Relaxed surfaces of ZnMg3O4 (Pm-3m)

Miller indices refer to the conventional cell with roughly a = 4.2 Å. A slab's termination, or an adsorbate's site, needn't be the most stable one. Unless it was free, the lattice is the bulk crystal's, which may come from another functional.

A (310) slab (24 Mg, 32 O and 8 Zn atoms), relaxed in r2SCAN with the first 20 atoms held:
64
Lattice="4.2227 0 0 0 13.3534 0 0 0 25.0027" pbc="T T F"
O 0 6.009 11.166
Mg 2.111 6.009 11.166
O 0 12.686 11.166
Mg 2.111 12.686 11.166
Mg 0 4.006 11.834
O 2.111 4.006 11.834
Zn 0 10.683 11.834
O 2.111 10.683 11.834
O 0 2.003 12.501
Mg 2.111 2.003 12.501
O 0 8.68 12.501
Mg 2.111 8.68 12.501
Mg 0 0 13.169
O 2.111 0 13.169
Zn 0 6.677 13.169
O 2.111 6.677 13.169
O 0 4.674 13.837
Mg 2.111 4.674 13.837
O 0 11.35 13.837
Mg 2.111 11.35 13.837
O 0 11.096 7.126
Mg 2.111 11.033 7.218
O 2.111 2.504 7.83
Mg 0 2.472 7.906
Zn 0 9.241 7.851
O 2.111 9.202 7.879
O 0 0.612 8.533
O 0 7.324 8.507
Mg 2.111 0.675 8.595
Mg 2.111 7.32 8.552
Mg 0 11.988 9.031
O 2.111 11.996 9.049
Zn 0 5.419 9.188
O 2.111 5.408 9.18
O 0 3.418 9.713
Mg 2.111 3.415 9.686
O 0 10.008 9.859
Mg 2.111 9.982 9.864
Zn 0 1.306 10.513
O 2.111 1.333 10.528
Mg 0 8.016 10.522
O 2.111 8.013 10.534
Zn 0 2.678 14.503
O 2.111 2.671 14.469
O 2.111 9.348 14.481
Mg 0 9.368 14.473
Mg 2.111 0.693 15.141
O 0 0.679 15.151
O 0 7.297 15.299
Mg 2.111 7.281 15.316
Mg 0 5.275 15.788
O 2.111 5.287 15.799
O 2.111 12.033 15.983
Zn 0 12.051 16.066
Mg 2.111 3.375 16.44
Mg 2.111 10.012 16.415
O 0 10.053 16.442
O 0 3.399 16.541
Mg 0 1.459 17.094
O 2.111 1.476 17.104
Zn 0 8.218 17.136
O 2.111 8.182 17.196
Mg 2.111 13.006 17.804
O 0 12.977 17.922
